Relaxed crystal structures

NiFeAlO4 (Imma), relaxed in r2SCAN+U:
{"group": "Imma", "cell": {"a": 5.777, "b": 5.871, "c": 8.197}, "sites": [["Al", "4e", 0, 0.25, 0.1298], ["Fe", "4b", 0, 0, 0.5], ["Ni", "4d", 0.25, 0.25, 0.75], ["O", "8h", 0, 0.0008, 0.2547], ["O", "8i", 0.2545, 0.25, 0.0025]]}

MnFeO4 (Cmmm), relaxed in r2SCAN+U:
{"group": "Cmmm", "cell": {"a": 6.409, "b": 6.305, "c": 2.884}, "sites": [["Fe", "2a", 0, 0, 0], ["Mn", "2c", 0.5, 0, 0.5], ["O", "4g", 0.3123, 0, 0], ["O", "4j", 0, 0.197, 0.5]]}

MnFeAlO4 (Imma), relaxed in r2SCAN+U:
{"group": "Imma", "cell": {"a": 5.83, "b": 5.995, "c": 8.39}, "sites": [["Al", "4e", 0, 0.25, 0.1345], ["Fe", "4b", 0, 0, 0.5], ["Mn", "4d", 0.25, 0.25, 0.75], ["O", "8h", 0, 0.0088, 0.2597], ["O", "8i", 0.2539, 0.25, 0.0082]]}

CoFeAlO4 (Imma), relaxed in PBE+U:
{"group": "Imma", "cell": {"a": 5.84, "b": 5.954, "c": 8.377}, "sites": [["Al", "4e", 0, 0.25, 0.1316], ["Fe", "4b", 0, 0, 0.5], ["Co", "4d", 0.25, 0.25, 0.75], ["O", "8h", 0, 0.0025, 0.2563], ["O", "8i", 0.2545, 0.25, 0.0056]]}
